Relaxed structures: In0.9375Ga0.0625As/Al0.5Ga0.5As0.375Sb0.625 on InP(001)

Each layer is strained to the substrate's lattice, and an alloy is one quasirandom cell.

A superlattice of the two layers (Al14As31Ga11In23Sb17), relaxed in r2SCAN:
96
Lattice="8.3226 0 0 0 8.3226 0 0 0 36.8085" pbc="T T T"
In 4.155 4.16 0.836
In 4.186 8.321 0.787
In 8.304 8.303 0.809
In 0.009 4.184 0.863
As 2.09 0.01 2.352
As 2.09 4.15 2.416
As 6.236 4.166 2.396
As 6.238 8.319 2.385
In 2.088 6.26 3.938
In 2.084 2.062 3.985
In 6.243 2.08 3.95
In 6.238 6.244 3.952
As 4.185 2.076 5.543
As 8.304 2.076 5.541
As 0.003 6.246 5.497
As 4.161 6.247 5.509
In 4.187 4.18 7.087
In 8.299 4.182 7.083
In 4.19 8.304 7.094
In 8.296 8.301 7.089
As 2.08 0.001 8.606
As 2.08 4.16 8.606
As 6.244 4.26 8.705
As 6.244 8.223 8.708
In 2.08 2.079 10.159
In 6.244 2.079 10.164
In 2.082 6.243 10.157
Ga 6.242 6.244 10.165
As 4.257 6.247 11.617
As 8.228 6.248 11.614
As 0.004 2.073 11.717
As 4.158 2.073 11.715
In 4.18 4.186 13.221
In 8.304 4.189 13.219
In 4.17 8.295 13.245
In 8.315 8.294 13.244
As 2.079 4.187 14.764
As 6.244 4.164 14.796
As 2.081 8.296 14.817
As 6.243 8.318 14.815
In 2.078 2.106 16.34
In 6.245 2.089 16.353
In 2.081 6.214 16.391
In 6.239 6.232 16.359
As 4.166 2.109 17.932
As 8.318 2.103 17.942
As 4.179 6.219 17.949
As 8.303 6.217 17.954
Al 4.179 0.004 19.221
Al 8.3 8.321 19.233
Ga 4.217 4.163 19.331
Al 8.242 4.161 19.319
Sb 2.079 4.171 20.847
As 6.236 4.159 20.758
Sb 2.085 8.317 20.778
Sb 6.234 8.322 20.84
Al 6.224 2.222 22.267
Al 6.237 6.097 22.273
Al 2.1 2.048 22.377
Ga 2.089 6.278 22.384
Sb 4.19 2.101 23.938
Sb 8.294 2.096 23.87
Sb 4.183 6.222 23.923
Sb 8.302 6.223 23.903
Al 8.194 0.02 25.458
Ga 0.098 4.14 25.462
Ga 4.054 4.167 25.521
Ga 4.283 8.318 25.486
Sb 2.073 0.008 26.922
As 2.051 4.138 26.946
Sb 6.261 4.151 26.925
As 6.259 0.026 26.959
Ga 6.327 6.324 28.349
Al 6.247 2.001 28.438
Ga 2.077 2.168 28.432
Ga 1.988 6.136 28.367
As 4.172 2.114 29.801
As 8.314 2.094 29.806
Sb 4.169 6.231 29.816
As 8.306 6.223 29.803
Al 0.022 8.321 31.125
Al 4.133 0.125 31.225
Al 8.221 4.156 31.198
Ga 4.267 4.076 31.3
Sb 6.267 0.012 32.728
Sb 2.065 4.144 32.726
As 6.277 4.134 32.726
Sb 2.049 0.02 32.781
Al 6.277 2.183 34.226
Al 6.245 6.124 34.185
Ga 2.089 6.225 34.297
Al 2.054 2.1 34.357
Sb 4.2 2.105 35.821
Sb 4.191 6.215 35.813
Sb 8.304 6.215 35.813
Sb 8.289 2.11 35.886
